Relaxed structures: Pm-3m RuAl(110) on Fm-3m Rb2O(110)

8 cells of RuAl(110) on 3 of Rb2O(110), with [1-10] along [1-1-2]; the film is strained by −2.5% and −2.5% in the plane and +1.9% along its normal. The learned potential PET-MAD placed the film on the substrate, for up to three pairs of terminations. DFT then relaxed up to 6 Å on each side of the interface, with the rest of the substrate held and the rest of the film rigid, and the same atoms of each slab alone.

The interface (48 Al, 24 O, 48 Rb and 48 Ru atoms), relaxed in r2SCAN+rVV10:
168
Lattice="4.7417 6.7058 0 -9.4834 6.7058 0 0 0 44.8" pbc="T T F"
Rb 0.004 1.752 7.195
Rb -4.745 4.96 7.196
Rb -0.004 4.96 7.196
Rb -4.737 8.457 7.195
Rb 0.004 8.457 7.195
Rb -4.745 11.666 7.196
O -2.38 3.351 7.559
O 2.362 3.351 7.559
O -2.38 10.057 7.559
O -4.747 6.706 9.508
O -0.006 6.706 9.508
O 4.736 6.706 9.508
Rb -7.115 5.045 9.691
Rb -2.374 5.045 9.691
Rb 2.368 5.045 9.691
Rb -7.112 8.366 9.695
Rb -2.371 8.366 9.695
Rb 2.371 8.366 9.695
Rb 0 1.676 12.07
O -2.371 3.353 12.07
O 2.371 3.353 12.07
Rb -4.742 5.029 12.07
Rb 0 5.029 12.07
Rb -4.742 8.382 12.07
Rb 0 8.382 12.07
O -2.371 10.059 12.07
Rb -4.742 11.735 12.07
O 0 0 14.441
Rb -2.371 1.676 14.441
Rb -7.113 5.029 14.441
Rb -2.371 5.029 14.441
Rb 2.371 5.029 14.441
O -4.742 6.706 14.441
O 0 6.706 14.441
Rb -7.113 8.382 14.441
Rb -2.371 8.382 14.441
Rb 0 1.676 16.811
O -2.371 3.353 16.811
O 2.371 3.353 16.811
Rb -4.742 5.029 16.811
Rb 0 5.029 16.811
Rb -4.742 8.382 16.811
Rb 0 8.382 16.811
O -2.371 10.059 16.811
Rb -4.742 11.735 16.811
O 0 0 19.182
Rb -2.371 1.676 19.182
Rb -7.113 5.029 19.182
Rb -2.371 5.029 19.182
Rb 2.371 5.029 19.182
O -4.742 6.706 19.182
O 0 6.706 19.182
Rb -7.113 8.382 19.182
Rb -2.371 8.382 19.182
Rb 0.012 4.956 21.412
Rb -4.753 8.455 21.411
O -2.333 3.409 21.485
O -2.405 9.993 21.482
O -7.112 10.057 21.483
Rb 0.077 1.667 21.623
Rb -4.812 11.741 21.619
Rb -4.636 4.998 21.68
Rb -0.104 8.409 21.68
Rb -2.353 1.779 23.849
Rb -2.382 11.589 23.852
O -4.738 13.396 23.927
Rb -2.054 5.076 24.04
Rb 2.139 5.112 24.016
Rb -6.873 8.251 24.02
Rb -2.685 8.29 24.039
O -4.694 6.171 24.409
O -0.043 7.206 24.405
Al -4.74 13.391 25.703
Ru -4.707 5.94 26.339
Ru -0.024 7.435 26.334
Ru -0.006 2.397 26.898
Al 0.002 10.04 26.892
Ru -4.725 10.979 26.897
Ru -2.364 4.176 26.987
Al -7.04 5.002 27.005
Al 0.1 4.973 27.015
Al -4.838 8.403 27.016
Al 2.306 8.384 27.002
Ru -2.377 9.208 26.987
Ru 2.587 5.925 27.058
Al -2.366 6.692 27.066
Ru -7.327 7.46 27.061
Al -7.108 10.046 27.082
Al -1.164 3.299 29.074
Ru 1.202 4.209 29.127
Al -3.567 5.036 29.064
Ru -1.174 5.84 29.073
Ru -8.287 5.917 29.055
Al -5.888 6.666 29.082
Al 1.153 6.714 29.082
Ru -3.561 7.54 29.073
Ru 3.551 7.463 29.054
Al -1.169 8.345 29.064
Ru -5.938 9.171 29.127
Ru 1.171 9.214 29.06
Al -3.572 10.082 29.076
Ru -1.164 10.872 29.059
Al -5.876 11.665 29.147
Al 1.14 1.716 29.151
Ru -0.01 2.504 31.232
Ru -2.368 4.171 31.201
Al -0.005 5.026 31.236
Ru -4.738 5.844 31.207
Ru 2.376 5.86 31.228
Al -2.367 6.69 31.217
Ru -7.111 7.52 31.228
Ru 0.003 7.536 31.206
Al -4.731 8.354 31.236
Al 2.372 8.362 31.194
Ru -2.368 9.209 31.202
Al -7.109 10.043 31.244
Al 0.003 10.043 31.226
Ru -4.726 10.877 31.231
Al -2.365 11.724 31.194
Al -4.739 13.396 31.224
Al -1.183 3.338 33.352
Ru 1.19 4.176 33.367
Al -3.553 5.014 33.352
Ru -1.181 5.853 33.367
Al -5.924 6.691 33.352
Al 1.188 6.691 33.352
Ru -3.552 7.529 33.367
Ru 3.56 7.529 33.367
Al -8.295 8.367 33.352
Al -1.182 8.367 33.352
Ru -5.923 9.206 33.367
Ru 1.19 9.206 33.367
Al -3.553 10.044 33.352
Ru -1.181 10.882 33.367
Al -5.924 11.72 33.352
Ru -3.552 12.558 33.367
Ru 0.003 2.497 35.477
Ru -2.368 4.173 35.477
Al 0.003 5.013 35.502
Ru -4.739 5.85 35.477
Ru 2.373 5.85 35.477
Al -2.368 6.689 35.502
Ru -7.11 7.526 35.477
Ru 0.003 7.526 35.477
Al -4.739 8.366 35.502
Al 2.373 8.366 35.502
Ru -2.368 9.203 35.477
Al -7.11 10.042 35.502
Al 0.002 10.042 35.502
Ru -4.739 10.879 35.477
Al -2.368 11.718 35.502
Al -4.739 13.395 35.502
Al -1.183 3.334 37.593
Ru 1.188 4.172 37.624
Al -3.554 5.011 37.593
Ru -1.183 5.848 37.624
Al -5.925 6.687 37.593
Al 1.188 6.687 37.593
Ru -3.554 7.525 37.624
Ru 3.559 7.525 37.624
Al -8.296 8.364 37.593
Al -1.183 8.364 37.593
Ru -5.925 9.201 37.624
Ru 1.188 9.201 37.624
Al -3.554 10.04 37.593
Ru -1.183 10.877 37.624
Al -5.925 11.717 37.593
Ru -3.554 12.554 37.624

The strained slab of Pm-3m RuAl(110) alone (48 Al and 48 Ru atoms), relaxed in r2SCAN+rVV10:
96
Lattice="4.7417 6.7058 0 -9.4834 6.7058 0 0 0 24" pbc="T T F"
Ru 0.005 2.499 6.662
Ru -2.367 4.176 6.662
Al 0.004 5.014 6.676
Ru -4.737 5.852 6.662
Ru 2.375 5.852 6.662
Al -2.366 6.691 6.676
Ru -7.109 7.529 6.662
Ru 0.005 7.529 6.662
Al -4.738 8.367 6.676
Al 2.376 8.367 6.676
Ru -2.367 9.205 6.662
Al -7.108 10.044 6.676
Al 0.004 10.043 6.676
Ru -4.737 10.881 6.662
Al -2.366 11.72 6.676
Al -4.738 13.396 6.676
Al -1.181 3.337 8.796
Ru 1.19 4.176 8.8
Al -3.552 5.014 8.796
Ru -1.181 5.852 8.8
Al -5.923 6.69 8.796
Al 1.19 6.69 8.796
Ru -3.552 7.529 8.8
Ru 3.56 7.529 8.8
Al -8.294 8.367 8.796
Al -1.181 8.367 8.796
Ru -5.923 9.205 8.8
Ru 1.19 9.205 8.8
Al -3.552 10.043 8.796
Ru -1.181 10.882 8.8
Al -5.923 11.72 8.796
Ru -3.552 12.558 8.8
Ru 0.005 2.5 10.923
Ru -2.366 4.176 10.923
Al 0.005 5.014 10.93
Ru -4.737 5.853 10.923
Ru 2.376 5.853 10.923
Al -2.366 6.691 10.93
Ru -7.108 7.529 10.923
Ru 0.005 7.529 10.923
Al -4.737 8.367 10.93
Al 2.376 8.367 10.93
Ru -2.366 9.206 10.923
Al -7.108 10.044 10.93
Al 0.005 10.044 10.93
Ru -4.737 10.882 10.923
Al -2.366 11.72 10.93
Al -4.737 13.397 10.93
Al -1.181 3.339 13.06
Ru 1.191 4.177 13.076
Al -3.552 5.015 13.06
Ru -1.18 5.854 13.076
Al -5.923 6.692 13.06
Al 1.19 6.692 13.06
Ru -3.551 7.53 13.076
Ru 3.562 7.53 13.076
Al -8.293 8.368 13.06
Al -1.181 8.368 13.06
Ru -5.922 9.207 13.076
Ru 1.191 9.207 13.076
Al -3.552 10.045 13.06
Ru -1.18 10.883 13.076
Al -5.923 11.721 13.06
Ru -3.551 12.559 13.076
Ru 0.004 2.498 15.186
Ru -2.367 4.174 15.186
Al 0.004 5.014 15.211
Ru -4.738 5.851 15.186
Ru 2.375 5.851 15.186
Al -2.367 6.69 15.211
Ru -7.109 7.527 15.186
Ru 0.004 7.527 15.186
Al -4.738 8.367 15.211
Al 2.375 8.367 15.211
Ru -2.367 9.204 15.186
Al -7.109 10.043 15.211
Al 0.004 10.043 15.211
Ru -4.738 10.88 15.186
Al -2.367 11.719 15.211
Al -4.738 13.396 15.211
Al -1.182 3.336 17.302
Ru 1.189 4.173 17.333
Al -3.553 5.012 17.302
Ru -1.182 5.849 17.333
Al -5.923 6.688 17.302
Al 1.189 6.688 17.302
Ru -3.552 7.526 17.333
Ru 3.56 7.526 17.333
Al -8.294 8.365 17.302
Al -1.182 8.365 17.302
Ru -5.923 9.202 17.333
Ru 1.189 9.202 17.333
Al -3.553 10.041 17.302
Ru -1.182 10.879 17.333
Al -5.923 11.718 17.302
Ru -3.552 12.555 17.333
